Relaxed structures from a DFT study of Al at the coincidence interface of Cu(111) with Ta-terminated WC-type TaN(0001)

They can include metastable forms and reference structures, such as a clean host or a free molecule. Learned potentials proposed many of the starting structures, and made any amorphous part.

A periodic cell (AlCu83N27Ta36), relaxed in r2SCAN with the first 30 atoms held:
147
Lattice="7.5849 4.3791 0 -7.5849 4.3791 0 0 0 25.7241" pbc="T T T"
N 2.486 1.462 21.23
N -0.05 2.927 21.23
N 5.007 2.927 21.23
N -2.579 4.377 21.23
N 2.478 4.377 21.23
N 7.535 4.377 21.23
N -0.042 5.841 21.23
N 5.015 5.841 21.23
N 2.478 7.306 21.23
Ta -0.865 1.463 22.699
Ta -3.431 2.9 22.699
Ta 1.626 2.899 22.699
Ta -5.96 4.403 22.699
Ta -0.904 4.404 22.699
Ta 4.153 4.404 22.699
Ta -3.393 5.842 22.699
Ta 1.664 5.842 22.699
Ta -0.902 7.279 22.699
Cu -1.906 1.466 25.014
Cu 0.795 1.462 24.975
Cu -5.442 3.501 25.014
Cu -0.385 3.5 25.014
Cu 4.672 3.501 25.014
Cu -2.908 3.8 25.014
Cu 2.149 3.8 25.014
Cu -4.434 5.844 25.014
Cu -1.733 5.841 24.975
Cu 0.622 5.845 25.014
Cu 3.324 5.841 24.975
Cu -0.38 8.179 25.014
Cu -0.483 0.768 1.363
Cu -4.221 2.914 1.364
Cu -1.733 2.92 1.356
Cu 0.836 2.914 1.363
Cu 3.325 2.921 1.356
Cu -5.55 5.078 1.363
Cu -3.011 5.148 1.364
Cu -0.494 5.078 1.365
Cu 2.045 5.147 1.364
Cu 4.564 5.078 1.365
Cu -1.692 7.293 1.364
Cu 0.797 7.299 1.356
Cu -2.992 2.182 3.429
Cu -0.464 2.196 3.424
Cu 2.066 2.183 3.424
Cu -6.797 4.376 3.425
Cu -4.261 4.38 3.423
Cu -1.742 4.376 3.428
Cu 0.796 4.378 3.423
Cu 3.317 4.377 3.429
Cu 5.854 4.379 3.423
Cu -2.991 6.576 3.427
Cu -0.462 6.56 3.427
Cu 2.065 6.574 3.428
Cu -1.727 1.46 5.485
Cu 0.799 1.457 5.479
Cu -5.525 3.649 5.486
Cu -3 3.646 5.49
Cu -0.468 3.649 5.487
Cu 2.061 3.645 5.487
Cu 4.592 3.652 5.49
Cu -4.255 5.839 5.486
Cu -1.729 5.836 5.487
Cu 0.802 5.835 5.489
Cu 3.327 5.836 5.494
Cu -0.467 8.024 5.487
Cu -0.458 0.721 7.543
Cu 0.792 2.916 7.544
Cu -5.516 5.115 7.543
Cu -4.27 2.919 7.556
Cu -1.734 2.921 7.552
Cu 3.334 2.922 7.552
Cu -2.989 5.103 7.551
Cu -0.46 5.111 7.551
Cu 2.07 5.094 7.555
Cu 4.603 5.118 7.555
Cu -1.733 7.296 7.551
Cu 0.801 7.29 7.552
Cu -3.024 2.224 9.621
Cu -0.49 2.154 9.599
Cu 2.052 2.226 9.598
Cu -6.741 4.369 9.598
Cu -4.253 4.378 9.621
Cu -1.69 4.384 9.616
Cu 0.799 4.376 9.62
Cu 3.38 4.386 9.621
Cu 5.86 4.373 9.621
Cu -3.002 6.53 9.619
Cu 2.049 6.519 9.622
Cu -0.488 6.593 9.617
Cu -1.901 1.449 11.694
Al 0.8 1.458 11.697
Cu -5.427 3.496 11.7
Cu -0.391 3.508 11.698
Cu 4.69 3.498 11.701
Cu -2.908 3.798 11.696
Cu 2.152 3.796 11.696
Cu -4.412 5.839 11.694
Cu -1.726 5.836 11.742
Cu 0.628 5.825 11.694
Cu 3.33 5.835 11.735
Cu -0.374 8.155 11.695
Ta -0.872 1.463 14.024
Ta -3.432 2.899 14.014
Ta 1.629 2.906 14.025
Ta -5.957 4.396 14.026
Ta -0.905 4.408 14.022
Ta 4.152 4.403 14.014
Ta -3.388 5.839 14.021
Ta 1.663 5.841 14.013
Ta -0.908 7.276 14.021
N 2.487 1.462 15.486
N -0.052 2.929 15.487
N 5.005 2.927 15.488
N -2.579 4.377 15.488
N 2.479 4.379 15.486
N 7.533 4.376 15.487
N -0.043 5.841 15.487
N 5.012 5.841 15.485
N 2.478 7.304 15.486
Ta -0.891 1.462 16.912
Ta -3.419 2.922 16.911
Ta 1.638 2.922 16.913
Ta -5.947 4.381 16.913
Ta -0.89 4.381 16.913
Ta 4.166 4.381 16.911
Ta -3.419 5.841 16.913
Ta 1.637 5.841 16.911
Ta -0.891 7.301 16.913
N 2.481 1.462 18.359
N -0.048 2.922 18.359
N 5.009 2.922 18.359
N -2.577 4.381 18.359
N 2.48 4.381 18.358
N 7.537 4.381 18.359
N -0.047 5.841 18.359
N 5.009 5.841 18.358
N 2.48 7.301 18.358
Ta -0.891 1.462 19.806
Ta -3.418 2.922 19.806
Ta 1.638 2.922 19.806
Ta -5.947 4.381 19.806
Ta -0.89 4.381 19.806
Ta 4.167 4.381 19.806
Ta -3.419 5.841 19.806
Ta 1.638 5.841 19.806
Ta -0.89 7.301 19.806

A periodic cell (AlCu83N27Ta36), relaxed in r2SCAN with the first 30 atoms held:
147
Lattice="7.5849 4.3791 0 -7.5849 4.3791 0 0 0 25.7241" pbc="T T T"
N 2.486 1.462 21.23
N -0.05 2.927 21.23
N 5.007 2.927 21.23
N -2.579 4.377 21.23
N 2.478 4.377 21.23
N 7.535 4.377 21.23
N -0.042 5.841 21.23
N 5.015 5.841 21.23
N 2.478 7.306 21.23
Ta -0.865 1.463 22.699
Ta -3.431 2.9 22.699
Ta 1.626 2.899 22.699
Ta -5.96 4.403 22.699
Ta -0.904 4.404 22.699
Ta 4.153 4.404 22.699
Ta -3.393 5.842 22.699
Ta 1.664 5.842 22.699
Ta -0.902 7.279 22.699
Cu -1.906 1.466 25.014
Cu 0.795 1.462 24.975
Cu -5.442 3.501 25.014
Cu -0.385 3.5 25.014
Cu 4.672 3.501 25.014
Cu -2.908 3.8 25.014
Cu 2.149 3.8 25.014
Cu -4.434 5.844 25.014
Cu -1.733 5.841 24.975
Cu 0.622 5.845 25.014
Cu 3.324 5.841 24.975
Cu -0.38 8.179 25.014
Cu -0.471 0.792 1.362
Cu -4.21 2.938 1.362
Cu -1.721 2.944 1.355
Cu 0.847 2.939 1.362
Cu 3.335 2.944 1.355
Cu -5.54 5.101 1.366
Cu -0.484 5.102 1.366
Cu 4.575 5.102 1.366
Cu -3 5.171 1.363
Cu 2.057 5.172 1.36
Cu -1.681 7.318 1.363
Cu 0.806 7.322 1.357
Cu -2.97 2.227 3.424
Cu -0.443 2.24 3.424
Cu 2.086 2.226 3.423
Cu -6.778 4.419 3.429
Cu -4.242 4.422 3.424
Cu -1.722 4.421 3.429
Cu 0.816 4.425 3.418
Cu 3.337 4.421 3.423
Cu 5.874 4.423 3.423
Cu -2.973 6.619 3.424
Cu -0.444 6.605 3.428
Cu 2.085 6.618 3.424
Cu -1.696 1.524 5.486
Cu 0.831 1.521 5.483
Cu -5.496 3.71 5.49
Cu -2.969 3.709 5.489
Cu -0.437 3.716 5.482
Cu 2.09 3.711 5.478
Cu 4.618 3.715 5.483
Cu -4.228 5.901 5.487
Cu -1.705 5.901 5.488
Cu 0.83 5.903 5.486
Cu 3.359 5.901 5.482
Cu -0.441 8.088 5.493
Cu -0.414 0.805 7.546
Cu -1.687 3.006 7.549
Cu 0.832 3.003 7.537
Cu 3.366 3.002 7.545
Cu -0.428 5.202 7.545
Cu 2.111 5.184 7.539
Cu 4.643 5.201 7.546
Cu -4.227 2.999 7.551
Cu -5.479 5.189 7.551
Cu -2.953 5.181 7.553
Cu -1.705 7.384 7.55
Cu 0.835 7.377 7.562
Cu -2.966 2.33 9.604
Cu -0.427 2.252 9.604
Cu 2.083 2.313 9.59
Cu -6.697 4.475 9.634
Cu -4.204 4.475 9.627
Cu -1.644 4.48 9.625
Cu 0.843 4.492 9.591
Cu 3.435 4.481 9.603
Cu 5.927 4.488 9.615
Cu -2.961 6.626 9.615
Cu 2.099 6.628 9.614
Cu -0.46 6.708 9.615
Cu -1.824 1.601 11.669
Cu 0.856 1.578 11.747
Cu -5.349 3.618 11.685
Cu -0.308 3.634 11.674
Cu 4.791 3.63 11.672
Cu -2.859 3.894 11.733
Al 2.203 3.903 11.665
Cu -1.684 5.931 11.741
Cu 3.4 5.942 11.728
Cu -4.367 5.96 11.68
Cu 0.674 5.996 11.674
Cu -0.317 8.298 11.741
Ta -0.871 1.446 14.012
Ta -3.434 2.898 14.02
Ta -5.968 4.391 14.015
Ta -0.914 4.393 14.018
Ta 4.136 4.391 14.01
Ta -3.393 5.824 14.018
Ta 1.664 5.822 14.011
Ta -0.903 7.278 14.017
Ta 1.617 2.884 14.059
N 2.485 1.447 15.493
N -0.062 2.917 15.493
N 5.002 2.918 15.484
N -2.582 4.369 15.486
N 2.473 4.367 15.493
N 7.53 4.368 15.485
N -0.047 5.832 15.483
N 5.008 5.831 15.482
N 2.473 7.296 15.484
Ta -0.896 1.454 16.91
Ta -3.423 2.913 16.911
Ta 1.634 2.914 16.919
Ta -5.95 4.372 16.911
Ta -0.894 4.374 16.912
Ta 4.163 4.373 16.91
Ta -3.422 5.834 16.913
Ta 1.634 5.834 16.91
Ta -0.894 7.293 16.91
N 2.479 1.456 18.361
N -0.052 2.917 18.361
N 5.006 2.917 18.358
N -2.579 4.376 18.359
N 2.478 4.377 18.36
N 7.534 4.376 18.358
N -0.049 5.836 18.358
N 5.007 5.836 18.358
N 2.478 7.296 18.358
Ta -0.892 1.459 19.806
Ta -3.42 2.919 19.806
Ta 1.637 2.919 19.808
Ta -5.948 4.378 19.806
Ta -0.891 4.378 19.806
Ta 4.166 4.378 19.806
Ta -3.42 5.838 19.806
Ta 1.636 5.838 19.806
Ta -0.891 7.298 19.806

A periodic cell (AlCu83N27Ta36), relaxed in r2SCAN with the first 30 atoms held:
147
Lattice="7.5849 4.3791 0 -7.5849 4.3791 0 0 0 25.7241" pbc="T T T"
N 2.486 1.462 21.23
N -0.05 2.927 21.23
N 5.007 2.927 21.23
N -2.579 4.377 21.23
N 2.478 4.377 21.23
N 7.535 4.377 21.23
N -0.042 5.841 21.23
N 5.015 5.841 21.23
N 2.478 7.306 21.23
Ta -0.865 1.463 22.699
Ta -3.431 2.9 22.699
Ta 1.626 2.899 22.699
Ta -5.96 4.403 22.699
Ta -0.904 4.404 22.699
Ta 4.153 4.404 22.699
Ta -3.393 5.842 22.699
Ta 1.664 5.842 22.699
Ta -0.902 7.279 22.699
Cu -1.906 1.466 25.014
Cu 0.795 1.462 24.975
Cu -5.442 3.501 25.014
Cu -0.385 3.5 25.014
Cu 4.672 3.501 25.014
Cu -2.908 3.8 25.014
Cu 2.149 3.8 25.014
Cu -4.434 5.844 25.014
Cu -1.733 5.841 24.975
Cu 0.622 5.845 25.014
Cu 3.324 5.841 24.975
Cu -0.38 8.179 25.014
Cu -0.487 0.771 1.363
Cu -4.225 2.916 1.365
Cu -1.737 2.924 1.357
Cu 0.832 2.917 1.363
Cu 3.321 2.924 1.355
Cu -5.555 5.081 1.363
Cu -0.499 5.081 1.365
Cu 4.56 5.081 1.365
Cu -3.016 5.15 1.363
Cu 2.041 5.15 1.363
Cu -1.696 7.297 1.365
Cu 0.792 7.302 1.357
Cu -2.998 2.188 3.429
Cu -0.471 2.202 3.424
Cu 2.058 2.188 3.421
Cu -6.804 4.381 3.426
Cu -4.27 4.384 3.422
Cu -1.75 4.383 3.428
Cu 0.787 4.385 3.422
Cu 3.309 4.382 3.427
Cu 5.847 4.386 3.424
Cu -2.999 6.581 3.426
Cu -0.47 6.567 3.428
Cu 2.058 6.578 3.428
Cu -1.736 1.468 5.489
Cu 0.787 1.464 5.481
Cu -5.536 3.652 5.487
Cu -3.012 3.653 5.489
Cu -0.482 3.658 5.485
Cu 2.047 3.651 5.483
Cu 4.581 3.659 5.486
Cu -4.269 5.846 5.483
Cu -1.744 5.845 5.489
Cu 0.789 5.843 5.49
Cu 3.317 5.841 5.491
Cu -0.478 8.031 5.491
Cu -0.475 0.726 7.55
Cu 0.768 2.929 7.545
Cu 3.321 2.93 7.547
Cu -5.533 5.117 7.543
Cu -3.006 5.106 7.55
Cu 2.053 5.106 7.55
Cu -4.283 2.924 7.556
Cu -1.75 2.929 7.553
Cu -0.48 5.124 7.551
Cu 4.588 5.126 7.553
Cu -1.75 7.306 7.555
Cu 0.785 7.299 7.559
Cu -3.036 2.229 9.621
Cu -0.514 2.154 9.616
Al 2.018 2.239 9.635
Cu -6.767 4.379 9.622
Cu -4.273 4.377 9.633
Cu -1.705 4.39 9.617
Cu 0.774 4.402 9.628
Cu 3.359 4.403 9.62
Cu 5.835 4.382 9.629
Cu -3.017 6.531 9.625
Cu 2.032 6.536 9.623
Cu -0.509 6.606 9.624
Cu -1.912 1.447 11.701
Cu 0.773 1.446 11.75
Cu -5.456 3.487 11.709
Cu -0.389 3.496 11.701
Cu 4.66 3.488 11.708
Cu -2.919 3.788 11.694
Cu 2.139 3.811 11.714
Cu -4.45 5.805 11.724
Cu -1.747 5.829 11.741
Cu 0.606 5.836 11.708
Cu 3.322 5.842 11.739
Cu -0.409 8.171 11.694
Ta -0.865 1.461 14.018
Ta -3.431 2.901 14.016
Ta 1.627 2.895 14.021
Ta -5.957 4.403 14.02
Ta -0.899 4.403 14.017
Ta 4.155 4.405 14.017
Ta -3.386 5.841 14.023
Ta 1.666 5.84 14.017
Ta -0.901 7.278 14.015
N 2.489 1.461 15.488
N -0.049 2.926 15.487
N 5.008 2.928 15.488
N -2.576 4.376 15.487
N 2.479 4.376 15.486
N 7.536 4.377 15.486
N -0.04 5.841 15.485
N 5.015 5.841 15.486
N 2.479 7.305 15.486
Ta -0.89 1.462 16.911
Ta -3.417 2.922 16.911
Ta 1.64 2.922 16.911
Ta -5.945 4.381 16.911
Ta -0.888 4.381 16.911
Ta 4.168 4.381 16.911
Ta -3.417 5.841 16.912
Ta 1.639 5.841 16.911
Ta -0.888 7.301 16.91
N 2.482 1.462 18.359
N -0.047 2.922 18.359
N 5.01 2.922 18.359
N -2.575 4.381 18.358
N 2.481 4.381 18.358
N 7.538 4.381 18.358
N -0.046 5.841 18.358
N 5.011 5.841 18.358
N 2.482 7.301 18.358
Ta -0.89 1.462 19.806
Ta -3.418 2.922 19.806
Ta 1.639 2.922 19.806
Ta -5.946 4.381 19.806
Ta -0.889 4.381 19.806
Ta 4.167 4.381 19.806
Ta -3.418 5.841 19.806
Ta 1.638 5.841 19.806
Ta -0.889 7.301 19.806

A periodic cell (AlCu83N27Ta36), relaxed in r2SCAN with the first 30 atoms held:
147
Lattice="7.5849 4.3791 0 -7.5849 4.3791 0 0 0 25.7241" pbc="T T T"
N 2.486 1.462 21.23
N -0.05 2.927 21.23
N 5.007 2.927 21.23
N -2.579 4.377 21.23
N 2.478 4.377 21.23
N 7.535 4.377 21.23
N -0.042 5.841 21.23
N 5.015 5.841 21.23
N 2.478 7.306 21.23
Ta -0.865 1.463 22.699
Ta -3.431 2.9 22.699
Ta 1.626 2.899 22.699
Ta -5.96 4.403 22.699
Ta -0.904 4.404 22.699
Ta 4.153 4.404 22.699
Ta -3.393 5.842 22.699
Ta 1.664 5.842 22.699
Ta -0.902 7.279 22.699
Cu -1.906 1.466 25.014
Cu 0.795 1.462 24.975
Cu -5.442 3.501 25.014
Cu -0.385 3.5 25.014
Cu 4.672 3.501 25.014
Cu -2.908 3.8 25.014
Cu 2.149 3.8 25.014
Cu -4.434 5.844 25.014
Cu -1.733 5.841 24.975
Cu 0.622 5.845 25.014
Cu 3.324 5.841 24.975
Cu -0.38 8.179 25.014
Cu -0.483 0.771 1.364
Cu -4.22 2.915 1.362
Cu -1.733 2.922 1.356
Cu 0.835 2.916 1.365
Cu 3.324 2.921 1.356
Cu -5.551 5.08 1.363
Cu -3.01 5.15 1.362
Cu -0.493 5.081 1.365
Cu 2.046 5.148 1.364
Cu 4.563 5.08 1.365
Cu -1.692 7.295 1.364
Cu 0.797 7.301 1.356
Cu -2.991 2.185 3.427
Cu -0.465 2.2 3.427
Cu 2.065 2.185 3.425
Cu -6.797 4.38 3.427
Cu -4.26 4.383 3.417
Cu -1.739 4.38 3.426
Cu 0.797 4.383 3.425
Cu 3.317 4.377 3.428
Cu 5.853 4.383 3.424
Cu -2.99 6.578 3.426
Cu -0.46 6.566 3.428
Cu 2.067 6.577 3.425
Cu -1.729 1.462 5.491
Cu 0.794 1.463 5.486
Cu -2.998 3.65 5.483
Cu 2.058 3.647 5.491
Cu -5.523 3.653 5.482
Cu -0.469 3.656 5.49
Cu 4.59 3.651 5.491
Cu -4.256 5.841 5.482
Cu -1.725 5.842 5.485
Cu 0.804 5.842 5.489
Cu 3.327 5.835 5.485
Cu -0.468 8.03 5.492
Cu -4.265 2.915 7.542
Cu -5.523 5.121 7.542
Cu -2.983 5.108 7.542
Cu -0.463 0.726 7.556
Cu -1.729 2.922 7.554
Cu 0.786 2.923 7.554
Cu 3.327 2.921 7.554
Cu -0.456 5.121 7.553
Cu 2.068 5.099 7.553
Cu 4.596 5.115 7.555
Cu -1.735 7.303 7.557
Cu 0.8 7.3 7.554
Cu -3.012 2.214 9.625
Cu -0.48 2.154 9.62
Cu 2.031 2.233 9.623
Cu -6.755 4.386 9.624
Al -4.257 4.382 9.637
Cu -1.676 4.388 9.622
Cu 0.8 4.381 9.624
Cu 3.369 4.384 9.618
Cu 5.856 4.381 9.632
Cu -3.001 6.542 9.626
Cu 2.046 6.521 9.623
Cu -0.488 6.604 9.619
Cu -1.892 1.457 11.701
Cu 0.785 1.455 11.746
Cu -5.437 3.482 11.719
Cu -0.369 3.504 11.699
Cu 4.675 3.512 11.703
Cu -2.889 3.808 11.719
Cu 2.144 3.805 11.698
Cu -4.448 5.849 11.719
Cu 0.624 5.831 11.697
Cu 3.337 5.833 11.745
Cu -1.729 5.854 11.745
Cu -0.386 8.17 11.701
Ta -0.865 1.462 14.02
Ta -3.433 2.897 14.022
Ta 1.626 2.9 14.015
Ta -5.961 4.406 14.022
Ta -0.903 4.403 14.015
Ta 4.153 4.403 14.021
Ta -3.389 5.841 14.022
Ta 1.663 5.841 14.014
Ta -0.902 7.279 14.019
N 2.487 1.463 15.487
N -0.051 2.927 15.486
N 5.007 2.927 15.489
N -2.579 4.376 15.487
N 2.478 4.377 15.486
N 7.534 4.378 15.489
N -0.042 5.841 15.486
N 5.014 5.841 15.489
N 2.477 7.307 15.487
Ta -0.891 1.462 16.912
Ta -3.419 2.922 16.912
Ta 1.638 2.922 16.91
Ta -5.946 4.381 16.912
Ta -0.89 4.381 16.91
Ta 4.166 4.381 16.912
Ta -3.419 5.841 16.912
Ta 1.637 5.841 16.91
Ta -0.89 7.301 16.912
N 2.481 1.462 18.359
N -0.048 2.922 18.358
N 5.009 2.922 18.359
N -2.576 4.381 18.359
N 2.48 4.381 18.358
N 7.537 4.381 18.359
N -0.047 5.841 18.358
N 5.01 5.841 18.359
N 2.48 7.301 18.359
Ta -0.891 1.462 19.806
Ta -3.418 2.922 19.806
Ta 1.638 2.922 19.806
Ta -5.946 4.381 19.806
Ta -0.89 4.381 19.806
Ta 4.167 4.381 19.806
Ta -3.419 5.841 19.806
Ta 1.638 5.841 19.806
Ta -0.89 7.301 19.806

A periodic cell (AlCu84N27Ta36), relaxed in r2SCAN with the first 30 atoms held:
148
Lattice="7.5849 4.3791 0 -7.5849 4.3791 0 0 0 25.7241" pbc="T T T"
N 2.486 1.462 21.23
N -0.05 2.927 21.23
N 5.007 2.927 21.23
N -2.579 4.377 21.23
N 2.478 4.377 21.23
N 7.535 4.377 21.23
N -0.042 5.841 21.23
N 5.015 5.841 21.23
N 2.478 7.306 21.23
Ta -0.865 1.463 22.699
Ta -3.431 2.9 22.699
Ta 1.626 2.899 22.699
Ta -5.96 4.403 22.699
Ta -0.904 4.404 22.699
Ta 4.153 4.404 22.699
Ta -3.393 5.842 22.699
Ta 1.664 5.842 22.699
Ta -0.902 7.279 22.699
Cu -1.906 1.466 25.014
Cu 0.795 1.462 24.975
Cu -5.442 3.501 25.014
Cu -0.385 3.5 25.014
Cu 4.672 3.501 25.014
Cu -2.908 3.8 25.014
Cu 2.149 3.8 25.014
Cu -4.434 5.844 25.014
Cu -1.733 5.841 24.975
Cu 0.622 5.845 25.014
Cu 3.324 5.841 24.975
Cu -0.38 8.179 25.014
Cu -1.729 2.921 1.347
Cu 0.841 2.913 1.35
Cu 3.328 2.921 1.342
Cu -3.007 5.15 1.35
Cu 2.046 5.149 1.349
Cu -1.687 7.296 1.349
Cu 0.799 7.3 1.341
Cu -0.48 0.772 1.351
Cu -4.215 2.913 1.35
Cu -5.545 5.076 1.351
Cu -0.492 5.078 1.352
Cu 4.565 5.078 1.351
Cu -2.984 2.181 3.407
Cu -0.457 2.199 3.407
Cu 2.073 2.18 3.397
Cu -6.787 4.378 3.398
Cu -4.249 4.376 3.396
Cu -1.736 4.377 3.408
Cu 0.796 4.378 3.397
Cu 3.319 4.377 3.398
Cu 5.86 4.386 3.397
Cu -2.984 6.579 3.397
Cu -0.458 6.565 3.398
Cu 2.069 6.573 3.397
Cu 0.811 1.457 5.447
Cu -5.509 3.642 5.444
Cu 2.061 3.647 5.441
Cu 4.601 3.658 5.44
Cu -4.243 5.833 5.439
Cu -1.722 5.843 5.447
Cu 0.798 5.839 5.444
Cu 3.331 5.835 5.448
Cu -0.454 8.037 5.444
Cu -1.715 1.468 5.466
Cu -2.984 3.639 5.467
Cu -0.467 3.651 5.466
Cu -0.444 0.738 7.516
Cu -4.246 2.907 7.516
Cu 0.793 2.911 7.497
Cu 3.338 2.921 7.457
Cu -5.502 5.09 7.481
Cu -2.966 5.101 7.496
Cu -0.465 5.115 7.516
Cu 2.053 5.111 7.484
Cu 4.602 5.129 7.498
Cu -1.705 7.317 7.482
Cu 0.81 7.299 7.495
Cu -1.719 2.92 7.568
Cu 2.075 2.155 9.471
Cu 0.806 4.342 9.539
Cu -4.209 4.392 9.535
Cu 3.311 4.395 9.477
Cu 5.838 4.404 9.539
Cu -2.951 6.586 9.471
Cu -0.461 2.13 9.633
Cu -3.026 2.229 9.635
Cu -6.767 4.36 9.566
Cu -1.66 4.4 9.634
Cu -0.441 6.582 9.565
Cu 2.059 6.572 9.569
Cu 2.055 3.437 11.514
Cu 4.437 3.765 11.519
Cu -4.056 5.918 11.506
Cu 1.276 1.104 11.697
Cu 2.792 5.608 11.703
Cu -1.643 6.41 11.694
Al 0.802 7.293 11.697
Cu -4.577 3.582 11.803
Cu 6.715 4.5 11.807
Cu 0.282 5.046 11.808
Cu -2.525 1.763 11.919
Cu -0.328 2.798 11.917
Cu -2.323 4.178 11.914
Ta 1.62 2.916 13.995
Ta -5.958 4.388 14.038
Ta 4.17 4.399 13.997
Ta -3.404 5.828 13.993
Ta 1.651 5.846 14.041
Ta -0.892 7.287 14.037
Ta -0.897 1.466 14.073
Ta -3.411 2.924 14.071
Ta -0.891 4.372 14.072
N 2.481 1.462 15.481
N -0.045 2.923 15.507
N 5.008 2.921 15.481
N -2.578 4.383 15.506
N 2.482 4.38 15.482
N 7.536 4.376 15.504
N -0.043 5.842 15.504
N 5.009 5.838 15.508
N 2.477 7.304 15.504
Ta -0.889 1.46 16.932
Ta -3.42 2.921 16.932
Ta 1.641 2.921 16.912
Ta -5.946 4.382 16.921
Ta -0.89 4.382 16.932
Ta 4.165 4.378 16.912
Ta -3.42 5.843 16.911
Ta 1.639 5.84 16.922
Ta -0.891 7.3 16.921
N 2.482 1.463 18.361
N -0.045 2.922 18.368
N 5.007 2.922 18.361
N -2.578 4.384 18.368
N 2.482 4.379 18.361
N 7.538 4.38 18.368
N -0.046 5.842 18.368
N 5.008 5.838 18.368
N 2.479 7.301 18.368
Ta -0.89 1.461 19.813
Ta -3.418 2.922 19.813
Ta 1.639 2.922 19.808
Ta -5.946 4.381 19.81
Ta -0.89 4.381 19.813
Ta 4.167 4.38 19.809
Ta -3.419 5.841 19.808
Ta 1.638 5.84 19.811
Ta -0.89 7.301 19.81

A periodic cell (AlCu84N27Ta36), relaxed in r2SCAN with the first 30 atoms held:
148
Lattice="7.5849 4.3791 0 -7.5849 4.3791 0 0 0 25.7241" pbc="T T T"
N 2.486 1.462 21.23
N -0.05 2.927 21.23
N 5.007 2.927 21.23
N -2.579 4.377 21.23
N 2.478 4.377 21.23
N 7.535 4.377 21.23
N -0.042 5.841 21.23
N 5.015 5.841 21.23
N 2.478 7.306 21.23
Ta -0.865 1.463 22.699
Ta -3.431 2.9 22.699
Ta 1.626 2.899 22.699
Ta -5.96 4.403 22.699
Ta -0.904 4.404 22.699
Ta 4.153 4.404 22.699
Ta -3.393 5.842 22.699
Ta 1.664 5.842 22.699
Ta -0.902 7.279 22.699
Cu -1.906 1.466 25.014
Cu 0.795 1.462 24.975
Cu -5.442 3.501 25.014
Cu -0.385 3.5 25.014
Cu 4.672 3.501 25.014
Cu -2.908 3.8 25.014
Cu 2.149 3.8 25.014
Cu -4.434 5.844 25.014
Cu -1.733 5.841 24.975
Cu 0.622 5.845 25.014
Cu 3.324 5.841 24.975
Cu -0.38 8.179 25.014
Cu -4.218 2.897 1.348
Cu -1.732 2.906 1.342
Cu 0.838 2.902 1.349
Cu 3.324 2.906 1.341
Cu -3.014 5.134 1.349
Cu 4.565 5.061 1.35
Cu 0.796 7.286 1.346
Cu -0.483 0.756 1.351
Cu -5.552 5.063 1.35
Cu -0.493 5.063 1.35
Cu 2.045 5.135 1.353
Cu -1.689 7.277 1.351
Cu -2.989 2.152 3.395
Cu -0.463 2.173 3.397
Cu 2.064 2.158 3.398
Cu 3.321 4.346 3.398
Cu 5.857 4.347 3.399
Cu -6.8 4.35 3.406
Cu -4.265 4.35 3.393
Cu -1.741 4.351 3.396
Cu 0.799 4.358 3.401
Cu -2.993 6.545 3.398
Cu -0.459 6.534 3.408
Cu 2.067 6.55 3.404
Cu -1.724 1.414 5.44
Cu 0.794 1.424 5.447
Cu -3.001 3.608 5.433
Cu -0.462 3.618 5.442
Cu -4.266 5.799 5.442
Cu -1.727 5.796 5.447
Cu 3.333 5.789 5.439
Cu -5.532 3.613 5.457
Cu 2.067 3.612 5.451
Cu 4.596 3.595 5.45
Cu 0.812 5.807 5.466
Cu -0.464 7.979 5.471
Cu -0.451 0.67 7.504
Cu -4.272 2.845 7.465
Cu -1.727 2.871 7.459
Cu 0.811 2.88 7.49
Cu 3.329 2.861 7.513
Cu 4.601 5.027 7.477
Cu -5.536 5.067 7.507
Cu -3.004 5.067 7.472
Cu -0.453 5.078 7.496
Cu 2.08 5.054 7.522
Cu -1.727 7.23 7.529
Cu 0.805 7.249 7.566
Cu -2.99 2.075 9.449
Cu -0.436 2.149 9.488
Cu -4.244 4.253 9.464
Cu -1.744 4.347 9.469
Cu 0.77 4.335 9.54
Cu 5.896 4.33 9.545
Cu 2.082 2.15 9.593
Cu -6.72 4.337 9.633
Cu 3.34 4.29 9.589
Cu 2.057 6.436 9.626
Cu -3.018 6.509 9.608
Cu -0.504 6.55 9.638
Cu -1.555 1.478 11.521
Cu -3.01 3.379 11.454
Cu -0.644 3.731 11.535
Cu 0.86 2.014 11.723
Al -4.775 5.038 11.69
Cu 3.767 5.456 11.694
Cu -2.284 5.554 11.742
Cu 3.305 2.911 11.753
Cu 5.508 3.525 11.797
Cu 1.637 4.479 11.795
Cu -0.012 6.12 11.927
Cu 2.179 7.172 11.899
Cu 0.179 8.536 11.925
Ta -0.874 1.459 13.998
Ta -3.44 2.931 13.98
Ta 1.643 2.923 14.036
Ta -0.889 4.412 14.004
Ta 4.16 4.388 14.03
Ta -3.421 5.874 14.05
Ta -5.956 4.388 14.083
Ta 1.634 5.847 14.066
Ta -0.894 7.309 14.072
N 2.481 1.474 15.511
N -0.048 2.93 15.482
N 5.004 2.935 15.511
N -2.579 4.391 15.482
N 2.48 4.385 15.503
N 7.528 4.391 15.51
N -0.049 5.845 15.507
N 5.006 5.853 15.475
N 2.483 7.308 15.503
Ta -0.894 1.472 16.912
Ta -3.417 2.928 16.908
Ta 1.635 2.928 16.922
Ta -5.948 4.388 16.933
Ta -0.893 4.385 16.913
Ta 4.166 4.39 16.92
Ta -3.42 5.845 16.925
Ta 1.638 5.846 16.929
Ta -0.893 7.307 16.933
N 2.48 1.467 18.37
N -0.051 2.926 18.362
N 5.007 2.927 18.369
N -2.576 4.383 18.362
N 2.48 4.385 18.368
N 7.534 4.388 18.369
N -0.049 5.843 18.368
N 5.009 5.848 18.36
N 2.483 7.305 18.367
Ta -0.891 1.465 19.808
Ta -3.418 2.924 19.808
Ta 1.638 2.924 19.811
Ta -5.947 4.383 19.813
Ta -0.891 4.383 19.809
Ta 4.167 4.384 19.81
Ta -3.419 5.843 19.811
Ta 1.638 5.843 19.812
Ta -0.89 7.303 19.813
